Relaxed surfaces of In2Cd3S6 (Cm)

Miller indices refer to the conventional cell with roughly a = 7.0 Å, b = 12.2 Å, c = 7.0 Å, beta = 109.5°. A slab's termination, or an adsorbate's site, needn't be the most stable one. Unless it was free, the lattice is the bulk crystal's, which may come from another functional.

A (13-3) slab (18 Cd, 12 In and 36 S atoms), relaxed in r2SCAN+rVV10 with the first 22 atoms held:
66
Lattice="12.1791 0 0 4.0962 11.4785 0 0 0 24.7962" pbc="T T F"
S 5.339 2.426 11.218
Cd 11.492 6.599 11.244
S 10.773 0.54 11.292
In 3.323 0.983 11.314
Cd 10.272 3.056 11.273
In 4.683 4.816 11.319
S 6.667 6.306 11.255
S 13.508 8.186 11.287
S 8.044 10.059 11.295
Cd 12.715 10.628 11.386
S 12.353 4.321 11.565
S 4.67 9.138 13.232
In 12.096 0.049 13.333
S 1.901 1.539 13.269
Cd 6.726 1.833 13.258
S 8.742 3.419 13.301
S 3.278 5.292 13.309
S 10.103 7.251 13.305
In 14.832 7.694 13.328
Cd 9.603 9.768 13.287
Cd 7.949 5.861 13.399
S 11.684 11.032 13.578
S 5.327 2.408 6.284
S 12.138 4.275 7.122
S 10.684 0.499 7.23
S 6.9 6.181 7.191
S 13.285 8.117 7.197
S 8.222 9.983 7.212
Cd 3.874 0.995 7.493
Cd 5.112 4.433 7.478
In 10.388 2.892 7.772
In 13.025 10.348 7.806
Cd 6.338 8.502 7.894
Cd 14.871 7.711 9.055
S 2.066 1.497 9.237
S 3.416 5.237 9.216
S 10.133 7.177 9.205
Cd 4.168 11.4 9.224
S 8.574 3.291 9.345
Cd 13.325 3.998 9.287
In 8.099 5.758 9.285
In 9.451 9.559 9.286
S 11.327 11.233 9.324
S 4.717 9.048 9.59
S 12.059 4.379 15.123
S 10.639 0.524 15.27
S 5.325 2.464 15.32
S 13.412 8.271 15.272
S 8.07 10.102 15.33
Cd 3.194 1.05 15.444
In 10.052 2.958 15.367
In 11.419 6.757 15.358
Cd 5.94 8.536 15.431
Cd 4.769 5.037 15.453
S 6.897 6.262 15.585
Cd 1.561 3.831 16.85
In 6.989 1.748 16.97
Cd 2.924 7.618 17.002
In 9.783 9.578 16.998
Cd 4.293 11.461 16.98
S 8.804 3.209 17.429
S 10.312 7.309 17.445
S 2.001 1.526 17.58
S 3.381 5.282 17.556
S 4.744 9.148 17.586
S 10.839 11.27 18.304

A (010) slab (6 Cd, 4 In and 12 S atoms), relaxed in r2SCAN+rVV10:
22
Lattice="6.9551 0 0 -2.3282 6.6386 0 0 0 24.5337" pbc="T T F"
S 0.252 2.351 6.454
S 2.265 5.842 7.025
In 6.655 0.365 7.559
Cd 2.144 3.366 7.59
Cd 3.401 0.122 9.072
S 3.809 2.565 9.197
S -1.254 5.743 9.197
S -0.022 2.384 11.192
Cd 2.422 3.173 11.152
S 2.3 5.751 11.184
In 4.657 6.537 11.3
In 5.821 3.218 13.234
S 3.464 2.432 13.35
S -1.186 5.703 13.342
Cd 1.258 6.492 13.381
S -0.09 2.423 15.337
S 2.645 5.884 15.337
Cd 2.237 3.442 15.461
Cd 3.308 0.046 16.943
In 5.49 3.685 16.975
S 3.429 2.523 17.509
S -0.913 5.67 18.08

A (11-1) slab (12 Cd, 8 In and 24 S atoms), relaxed in r2SCAN+rVV10 with the first 14 atoms held:
44
Lattice="8.0919 0 0 -3.9769 13.4638 0 0 0 23.7048" pbc="T T F"
In 4.137 6.113 10.793
Cd 0.128 6.248 10.757
In -1.897 12.845 10.793
Cd 2.186 12.98 10.757
S 2.146 1.824 11.23
S 4.203 8.555 11.23
S 5.833 1.878 11.347
S -0.201 8.61 11.347
Cd -0.075 2.351 12.358
Cd 1.982 9.083 12.358
S 4.215 4.808 12.902
S 0.103 4.85 12.914
S -1.82 11.54 12.902
S 2.161 11.582 12.914
S 0.133 2.473 7.585
S 4.053 2.731 7.564
S 2.19 9.205 7.585
S -1.981 9.462 7.564
Cd 3.995 0.457 8.031
Cd -2.04 7.189 8.031
Cd 6.285 2.686 9.03
In 1.958 3.054 9.003
Cd 0.251 9.418 9.03
In 4.015 9.786 9.003
S 2.165 5.52 9.429
S 4.223 12.252 9.429
S 6.128 5.334 9.487
S 0.094 12.066 9.487
In 6.263 5.742 14.143
In 0.229 12.474 14.143
Cd 2.294 5.783 14.295
Cd 4.351 12.515 14.295
S 7.318 1.258 14.598
S 1.284 7.99 14.598
S 3.178 1.116 14.702
S 5.235 7.848 14.702
In 4.404 3.024 15.378
In -1.63 9.756 15.378
Cd 0.509 2.99 15.686
Cd 2.567 9.722 15.686
S 6.295 4.304 16.198
S 0.26 11.036 16.198
S 2.454 4.287 16.348
S 4.511 11.019 16.348
